Relaxed structures: amorphous Ge50Pb50 oxide

A learned potential made each cell by melting and quenching, and DFT then relaxed it at 0 K.

A cell of the glass, with its volume free (Ge20O60Pb20), relaxed in r2SCAN+rVV10:
100
Lattice="12.0413 0 0 0 12.0413 0 0 0 12.0413" pbc="T T T"
Pb 0.466 3.881 0.002
O 6.998 5.574 0.353
O 1.325 11.778 0.499
O 0.17 6.896 0.712
O 2.393 4.765 0.852
O 6.055 10.821 0.902
Ge 10.779 7.921 1.018
Pb 8.933 4.655 1.114
Ge 6.13 6.905 1.096
O 4.469 6.32 1.283
O 5.586 1.581 1.417
O 11.34 9.54 1.46
O 0.459 2.569 1.82
Ge 5.961 0.068 2.104
O 9.76 7.319 2.303
Pb 5.311 3.586 2.39
Pb 8.149 9.346 2.374
O 6.678 7.457 2.633
Pb 1.707 0.695 2.725
O 7.647 3.514 2.684
Pb 2.362 6.052 3
O 7.41 11.89 3.144
Ge 11.477 9.841 3.217
O 4.592 11.583 3.15
O 10.29 3.633 3.264
Ge 12.024 3.185 3.419
O 0.604 11.039 3.709
O 9.915 10.407 3.768
O 0.794 4.67 3.865
O 0.083 8.4 4.015
Ge 8.718 3.355 4.064
O 4.08 5.209 4.15
Pb 10.754 6.531 4.23
O 4.405 2.261 4.258
O 0.256 1.794 4.406
O 7.096 9.498 4.468
Ge 4.524 0.559 4.581
Pb 5.4 7.805 4.731
Ge 7.326 11.206 4.824
O 8.594 4.911 4.955
O 8.724 2.041 5.173
Pb 10.581 0.121 5.336
O 5.992 0.185 5.481
Pb 1.61 9.458 5.637
O 3.241 11.952 5.582
Pb 3.956 3.885 5.834
O 9.784 7.838 5.936
O 8.409 11.457 6.139
O 6.21 3.859 6.169
O 6.808 6.758 6.201
Ge 7.432 5.125 6.313
O 5.52 9.301 6.802
O 0.569 7.871 6.942
Pb 10.44 3.836 6.967
O 0.268 10.771 7.02
Pb 7.149 1.663 7.081
Ge 10.91 7.599 7.225
Pb 7.82 8.743 7.189
Ge 3.496 0.107 7.335
O 3.212 7.742 7.371
O 11.098 5.859 7.636
O 8.43 4.713 7.71
O 2.037 0.998 7.805
O 4.772 1.152 7.814
Pb 1.675 6.153 7.929
Ge 4.23 9.025 7.914
O 3.231 10.543 8.041
O 11.257 0.968 8.187
Ge 0.662 12.003 8.158
O 10.234 8.171 8.74
O 10.908 3.541 9.21
O 8.862 1.492 9.301
O 7.177 7.489 9.312
Ge 10.559 1.879 9.544
O 4.622 8.825 9.64
O 6.344 2.616 9.781
Pb 10.092 5.94 9.782
Pb 4.123 2.067 9.947
O 1.017 11.608 9.885
Pb 6.615 5.083 10.05
O 0.448 6.214 9.979
Ge 6.27 8.582 10.272
Pb 10.579 9.781 10.29
O 6.988 10.205 10.301
Ge 7.763 2.041 10.608
O 4.375 4.954 10.669
O 4.658 11.98 10.707
O 0.681 9 10.753
O 1.635 2.238 11.035
O 11.08 1.192 11.094
Ge 0.953 7.342 11.203
Pb 2.698 10.237 11.162
Ge 0.769 0.757 11.262
Ge 6.213 11.462 11.283
O 8.537 3.382 11.362
O 2.698 7.229 11.403
O 7.513 0.579 11.528
O 9.944 8.028 11.537
Ge 3.513 5.729 11.938
O 5.997 8.203 11.959

A cell of the glass, with its volume free (Ge20O60Pb20), relaxed in r2SCAN+rVV10:
100
Lattice="11.9183 0 0 0 11.9183 0 0 0 11.9183" pbc="T T T"
O 4.685 8.99 0.019
O 5.582 1.161 0.224
Ge 7.065 2.204 0.241
O 1.134 2.537 0.198
O 10.649 11.154 0.536
Ge 9.521 7.564 0.578
O 2.069 7.602 0.675
O 8.521 6.16 0.817
Ge 0.5 8.4 0.785
O 3.013 0.212 0.985
Pb 4.37 4.147 0.96
Pb 6.437 7.47 1.037
O 11.204 7.203 1.117
O 8.93 8.837 1.646
Pb 7.916 10.941 1.566
Pb 3.417 9.828 1.824
O 7.572 2.052 1.884
O 5.123 5.942 2.084
O 0.523 9.572 2.122
Ge 11.391 11.068 2.14
Pb 0.157 2.779 2.206
O 0.475 0.535 2.386
O 5.664 10.218 2.528
Pb 4.394 1.136 2.789
O 2.262 2.634 3.078
O 2.905 5.49 3.243
Pb 7.669 3.908 3.271
O 10.212 10.885 3.38
Ge 4.373 6.623 3.6
O 6.026 7.577 3.738
O 3.337 8.063 3.678
O 9.31 2.651 3.986
Ge 3.056 3.907 3.979
Ge 6.136 9.329 3.976
O 4.694 3.295 4.077
Pb 9.718 8.865 4.148
O 3.265 11.373 4.053
O 7.782 9.844 4.196
Pb 1.342 7.463 4.546
Pb 1.114 11.864 4.796
O 11.899 2.924 5
O 4.614 5.924 5.342
O 5.413 0.637 5.434
Ge 10.192 2.726 5.462
O 2.253 4.346 5.536
O 5.257 9.705 5.451
Ge 4.318 11.203 5.491
O 7.085 4.333 5.725
O 0.745 9.479 5.67
O 2.312 1.619 6.075
Pb 8.174 11.88 6.072
Ge 1.271 3.033 6.227
Pb 6.878 6.56 6.235
O 10.102 1.222 6.365
Pb 5.129 2.745 6.375
O 9.847 9.978 6.413
O 9.728 4.041 6.54
O 2.332 7.09 6.604
O 3.257 10.939 6.845
Ge 3.61 5.905 6.861
Ge 11.5 9.948 6.959
O 7.27 2.211 7.18
Ge 8.086 3.874 7.259
O 0.279 11.514 7.483
O 4.973 6.798 7.75
O 0.6 3.034 7.812
Pb 2.347 8.934 7.947
O 3.328 4.618 7.976
Pb 2.293 0.551 8.138
O 7.605 5.393 8.067
O 11.866 8.724 8.198
O 8.238 0.131 8.479
Pb 10.726 1.268 8.581
O 8.633 3.12 8.942
Ge 7.556 1.666 9.066
Pb 10.945 6.931 9.178
O 5.749 1.765 9.28
O 5.705 8.923 9.269
Pb 8.518 9.83 9.329
Ge 5.093 7.268 9.461
Pb 1.884 3.97 9.665
O 10.459 10.958 9.693
O 3.364 7.545 9.847
O 4.529 11.254 10.143
O 0.917 6.287 10.239
Pb 7.956 5.121 10.491
Ge 4.827 1.007 10.569
O 3.243 1.785 10.605
O 6.025 6.432 10.64
O 1 0.054 10.733
O 9.662 8.006 10.786
Ge 5.526 9.914 10.75
O 8.018 1.489 10.871
Ge 11.578 10.838 10.974
Ge 2.393 6.719 11.082
O 0.436 9.256 11.169
O 7.173 10.334 11.198
O 3.233 5.236 11.358
Ge 2.021 1.091 11.81
O 6.482 3.827 11.77

A cell of the glass, with its volume free (Ge20O60Pb20), relaxed in r2SCAN+rVV10:
100
Lattice="11.8133 0 0 0 11.8133 0 0 0 11.8133" pbc="T T T"
O 8.329 0.227 0.161
Ge 0.865 10.42 0.399
Pb 11.762 2.662 0.52
O 2.595 2.89 0.858
Pb 9.214 10.153 0.934
Pb 6.024 0.274 0.95
Ge 11.266 6.093 1.156
O 0.59 7.508 1.165
Ge 6.475 3.331 1.374
O 7.783 4.521 1.477
Pb 2.781 5.144 1.46
O 0.189 4.604 1.752
O 5.201 4.382 2.005
O 1.076 10.696 2.087
O 3.758 0.687 2.232
Pb 6.272 6.45 2.154
O 10.392 11.716 2.223
O 6.637 1.913 2.393
Ge 2.679 2.078 2.419
O 10.048 6.519 2.372
O 1.062 1.459 2.842
O 5.901 11.03 3.223
Ge 0.043 11.805 3.287
Pb 9.214 4.628 3.353
Pb 8.862 1.03 3.612
O 3.04 3.276 3.624
Pb 1.79 8.958 3.642
Ge 4.368 11.692 3.714
Pb 8.764 8.101 3.782
O 7.707 6.101 3.897
O 4.759 6.239 3.869
Pb 5.19 3.894 4.369
O 3.21 10.612 4.426
O 0.313 10.477 4.467
O 11.001 1.034 4.577
O 6.285 8.481 4.702
O 8.63 10.873 4.694
O 4.737 1.182 4.875
Pb 0.6 2.96 4.954
Ge 5.006 7.383 5.16
O 10.251 8.46 5.507
Pb 6.587 10.535 5.523
O 3.408 8.037 5.595
O 1.976 1.426 5.839
Pb 10.398 10.754 6.109
O 8.44 3.741 6.245
Ge 3.654 1.545 6.266
O 2.894 5.537 6.28
O 10.239 5.868 6.495
O 4.312 3.163 6.575
O 0.881 7.52 6.578
O 5.479 6.542 6.67
Pb 2.156 10.718 6.741
Ge 10.945 7.46 6.758
Ge 2.593 7.229 7.077
O 11.605 2.958 7.193
Ge 8.96 4.972 7.348
O 3.92 0.219 7.387
Pb 9.428 2.06 7.53
Ge 3.494 4.478 7.56
O 7.172 8.62 7.812
O 8.205 11.113 7.894
Ge 6.45 7.033 8.031
O 2.991 8.724 8.031
O 7.788 5.955 8.244
O 10.327 8.062 8.283
O 2.449 3.286 8.358
Ge 0.855 2.603 8.508
Pb 6.307 0.546 8.646
O 1.075 0.841 8.587
O 2.725 6.117 8.644
O 9.582 4.103 8.76
O 4.763 4.671 8.798
Ge 7.844 9.791 8.988
O 11.705 10.337 8.961
O 7.915 1.87 9.521
Pb 0.021 5.441 9.532
O 5.442 7.203 9.483
Ge 10.87 8.976 9.745
Ge 0.085 0.051 9.789
Ge 4.067 6.047 9.913
Pb 4.009 9.392 9.9
O 6.489 10.431 9.919
O 10.338 0.785 9.959
O 0.37 3.152 10.095
O 0.377 7.858 10.114
O 9.111 9.285 10.161
Pb 4.04 2.848 10.624
Pb 8.446 4.765 10.821
Ge 8.932 1.447 10.864
O 3.372 7.447 10.921
O 1.058 0.102 11.271
O 4.184 4.947 11.295
O 1.452 5.737 11.299
O 10.432 5.805 11.413
Ge 1.577 7.53 11.42
O 11.104 9.883 11.564
O 6.079 2.552 11.661
O 9.422 2.887 11.705
O 2.097 9.308 11.711

A cell of the glass, with its volume free (Ge20O60Pb20), relaxed in r2SCAN+rVV10:
100
Lattice="11.8509 0 0 0 11.8509 0 0 0 11.8509" pbc="T T T"
Pb 1.872 1.487 0.11
Pb 3.965 4.362 0.41
O 2.248 8.466 0.585
O 6.155 4.314 0.681
O 8.269 11.084 0.772
O 5.736 9.585 0.911
O 4.242 6.522 1.134
O 3.921 1.318 1.241
Pb 9.517 8.142 1.577
Pb 3.731 10.623 1.597
O 7.227 6.84 1.662
Ge 2.719 7.174 1.736
O 1.491 5.987 1.834
Ge 7.075 10.322 1.797
Pb 10.351 0.308 1.987
Ge 6.935 5.14 2.001
O 0.894 0.779 2.082
O 8.605 4.487 2.082
O 11.097 9.731 2.32
O 7.983 1.779 2.597
O 6.113 11.575 2.655
Ge 3.841 2.042 2.831
O 8.011 9.296 2.847
O 2.99 3.55 2.904
Ge 8.984 3.174 3.146
O 10.562 2.508 3.184
O 3.136 8.122 3.204
O 10.135 6.988 3.301
Pb 0.929 4.641 3.516
Ge 6.685 1.094 3.605
O 5.409 2.318 3.589
O 6.125 5.226 3.568
Ge 1.391 0.558 3.762
Pb 6.223 7.708 3.777
O 3.161 0.755 3.859
Ge 11.758 9.631 3.908
O 1.378 10.641 4.034
O 0.523 8.083 4.478
Ge 2.264 7.705 4.721
O 8.628 3.561 4.845
O 2.277 5.976 4.852
Pb 4.382 4.688 5.042
Ge 9.845 6.809 4.96
O 10.628 10.43 5.028
O 0.72 1.415 5.085
O 7.169 0.871 5.229
O 8.099 6.375 5.186
O 5.297 10.21 5.271
O 10.872 5.508 5.619
Pb 10.394 1.629 5.675
O 5.133 6.816 5.707
Ge 7.77 4.746 5.841
O 2.661 8.662 6.11
Pb 3.238 10.808 6.068
O 10.187 8.018 6.195
O 7.984 9.273 6.158
O 6.289 4.094 6.401
Ge 9.708 9.844 6.455
Ge 6.461 10.065 6.528
Pb 5.812 1.775 6.768
O 9.177 11.528 6.872
O 11.28 3.287 7.211
Ge 10.561 4.851 7.252
O 8.766 4.864 7.356
Ge 5.196 7.204 7.395
Pb 0.409 7.922 7.567
O 5.641 8.928 7.733
O 6.57 11.405 7.669
O 3.617 6.744 8.013
O 10.731 9.655 7.952
O 7.586 1.956 8.087
Ge 8.319 0.376 8.25
Pb 1.336 2.399 8.213
O 6.506 6.406 8.246
O 10.969 5.99 8.527
O 3.419 10.985 8.545
Pb 8.466 7.416 8.555
O 2.701 4.088 8.714
O 10.108 0.993 8.852
Ge 3.306 5.576 9.297
Pb 7.099 4.339 9.488
O 0.794 0.111 9.607
Pb 5.324 10.423 9.7
O 1.459 9.224 9.803
Ge 2.15 10.905 9.751
O 8.182 11.343 9.782
Pb 10.613 10.765 10
Ge 10.457 2.171 10.14
O 0.176 2.917 10.106
O 9.325 3.505 10.221
O 4.711 5.378 10.331
O 8.419 6.078 10.291
O 2.072 6.486 10.279
O 4.181 8.528 10.371
Ge 2.539 8.128 10.713
Pb 10.481 5.342 10.8
O 2.922 11.304 11.298
Pb 7.752 1.033 11.483
Pb 5.978 7.322 11.534
O 10.092 1.174 11.598

A cell of the glass, with its volume free (Ge20O60Pb20), relaxed in r2SCAN+rVV10:
100
Lattice="11.6792 0 0 0 11.6792 0 0 0 11.6792" pbc="T T T"
O 5.21 1.677 0.09
O 7.177 3.638 0.09
O 10.999 1.528 0.43
O 5.025 5.08 0.448
Ge 1.762 4.222 0.615
Pb 2.794 0.717 0.744
O 7.23 10.896 0.705
Pb 9.779 3.457 0.875
O 8.131 1.568 1.115
Ge 6.523 2.342 1.099
Ge 6.683 9.329 1.114
O 7.481 6.092 1.361
O 1.931 2.678 1.471
Pb 3.739 6.982 1.507
O 10.371 6.904 1.836
Ge 11.211 0.809 1.986
O 2.085 5.322 1.956
O 8.076 8.689 2.012
Pb 0.388 9.401 2.079
O 10.203 11.042 2.075
Ge 8.702 7.033 2.255
O 1.087 0.066 2.352
O 5.487 9.321 2.42
O 5.936 2.503 2.718
O 2.66 9.004 2.743
O 3.834 0.069 2.781
Pb 8.182 11.531 2.778
O 10.49 1.99 3.146
Ge 4.017 10.017 3.139
Pb 3.17 3.52 3.393
O 4.766 6.346 3.558
Pb 6.667 4.543 3.79
Pb 0.69 6.429 4.019
O 8.39 6.687 3.953
O 10.942 4.635 4.144
O -0.001 9.303 4.252
O 1.301 2.501 4.368
Ge 11.308 2.959 4.399
Pb 1.956 0.349 4.698
Pb 5.504 0.725 4.672
O 8.76 9.907 4.784
Pb 7.117 8.373 4.864
O 4.375 10.133 4.857
O 2.471 5.337 5.008
Ge 4.098 5.997 5.145
O 3.689 1.744 5.197
Ge 10.435 10.019 5.214
O 10.781 0.095 5.369
O 7.931 3.309 5.359
O 5.115 4.604 5.654
Pb 9.513 5.31 6.039
O 10.752 2.717 6.078
Pb 2.835 8.993 6.235
O 11.55 6.553 6.287
O 4.348 7.277 6.329
Ge 10.366 1.124 6.757
O 8.263 7.669 6.847
O 5.93 1.893 6.923
Ge 7.531 2.589 6.882
O 10.654 9.457 6.894
Pb 3.945 3.072 7.042
O 8.639 1.182 7.174
O 3.648 10.582 7.553
Pb 6.162 6.416 7.822
Ge 9.301 8.675 7.821
Ge 0.165 6.931 7.937
Pb 6.71 10.917 7.991
O 11.373 0.77 8.118
O 7.669 3.829 8.161
O 10.297 4.675 8.4
O 1.5 8.089 8.401
O 6.066 8.526 8.611
O 10.402 7.619 8.76
O 8.66 9.976 8.772
O 0.951 5.766 9.012
O 3.636 5.878 9.144
O 3.971 1.183 9.196
Pb 11.669 10.517 9.222
Ge 3.5 11.133 9.18
Pb 0.38 3.47 9.303
Ge 8.923 4.172 9.368
O 5.163 3.503 9.518
O 6.912 1.05 9.565
Ge 2.349 7.018 9.692
Ge 5.41 1.824 9.993
O 1.972 11.109 9.988
O 5.973 5.959 10.101
Ge 5.171 8.778 10.064
O 4.971 10.565 10.08
O 3.503 8.358 10.158
O 9.573 2.814 10.275
Ge 4.398 4.855 10.427
O 8.513 5.447 10.534
Pb 8.858 0.513 10.822
O 2.814 4.056 10.889
Pb 11.072 6.638 11.266
O 1.674 6.933 11.321
O 0.151 4.395 11.546
Ge 6.894 5.387 11.522
O 6.057 8.297 11.53

A cell of the glass, with its volume free (Ge20O60Pb20), relaxed in r2SCAN+rVV10:
100
Lattice="11.7462 0 0 0 11.7462 0 0 0 11.7462" pbc="T T T"
O 6.29 9.954 0.098
Pb 11.419 9.986 0.163
O 9.165 10.309 0.38
Pb 6.507 0.447 0.62
O 10.644 2.333 0.61
O 4.218 0.052 0.68
Pb 0.646 5.324 0.697
O 0.075 7.511 0.788
O 7.76 7.737 1.04
Pb 5.513 7.011 1.072
Ge 0.343 1.519 1.268
O 6.644 5.034 1.305
O 10.179 5.135 1.353
Ge 9.558 3.488 1.508
O 3.775 3.374 1.563
O 11.622 0.005 1.875
O 8.124 2.705 2.26
O 1.047 2.785 2.307
Ge 4.196 11.741 2.426
Ge 0.333 7.706 2.51
O 1.699 8.879 2.621
O 5.803 0.612 2.838
Ge 2.745 2.677 2.765
Pb 5.994 3.504 3.008
O 0.837 6.116 3.036
Pb 8.91 6.699 2.992
O 2.955 0.983 3.179
O 10.63 8.401 3.232
O 4.137 10.175 3.219
Pb 9.518 11.158 3.244
O 10.295 3.255 3.294
O 4.269 7.367 3.462
Ge 3.163 8.779 3.559
Ge 8.807 2.886 4.208
O 2.864 3.671 4.19
O 7.757 4.346 4.268
O 8.339 1.198 4.467
Pb 0.255 4.423 4.612
O 7.922 10.116 4.79
O 11.146 11.037 4.777
O 5.124 5.405 5.002
O 7.661 7.267 5.108
Pb 6.468 0.147 5.203
Ge 4.101 6.938 5.288
O 2.912 8.412 5.268
O 10.656 6.217 5.47
Pb 11.649 8.738 5.522
Ge 3.868 4.118 5.599
O 5.155 2.939 5.861
O 2.892 5.72 5.923
Ge 8.068 8.769 5.887
O 9.402 3.172 5.952
O 0.614 1.57 6.139
Pb 7.201 5.313 6.248
Ge 11.351 0.102 6.296
O 5.039 7.539 6.686
O 9.655 8.747 6.683
O 9.774 0.464 6.978
O 2.736 3.427 6.973
Ge 8.887 1.976 7.139
O 3.263 0.702 7.168
O 7.22 1.475 7.164
Ge 1.979 1.847 7.221
Ge 10.905 6.03 7.176
O 0.217 4.593 7.425
O 7.121 9.176 7.368
O 0.211 10.664 7.429
O 0.347 7.324 7.642
Pb 2.579 10.188 7.575
Pb 5.21 2.211 7.966
Ge 5.604 8.562 8.015
Pb 2.373 5.455 8.173
O 4.948 4.743 8.252
O 9.655 5.759 8.364
Pb 9.529 9.999 8.636
O 9.323 2.565 8.738
O 4.733 9.912 8.684
O 1.263 2.023 8.873
Pb 11.057 3.918 9.386
O 5.598 7.455 9.389
Ge 0.603 7.701 9.413
O 2.178 8.407 9.435
Ge 5.444 5.718 9.592
O 2.369 11.251 9.767
O 10.924 8.613 9.873
Ge 1.167 0.703 10.091
O 0.467 6.089 10.106
O 8.178 8.551 10.109
O 7.074 5.274 10.204
O 11.261 0.157 10.28
Pb 9.333 6.653 10.544
Pb 9.228 1.241 10.633
Pb 3.779 9.708 10.816
O 4.447 5.514 11.032
Pb 3.691 3.275 11.126
O 5.908 2.797 11.27
O 1.494 1.544 11.642
O 8.661 3.534 11.561
Ge 7.008 4.121 11.567
Ge 7.857 9.183 11.728
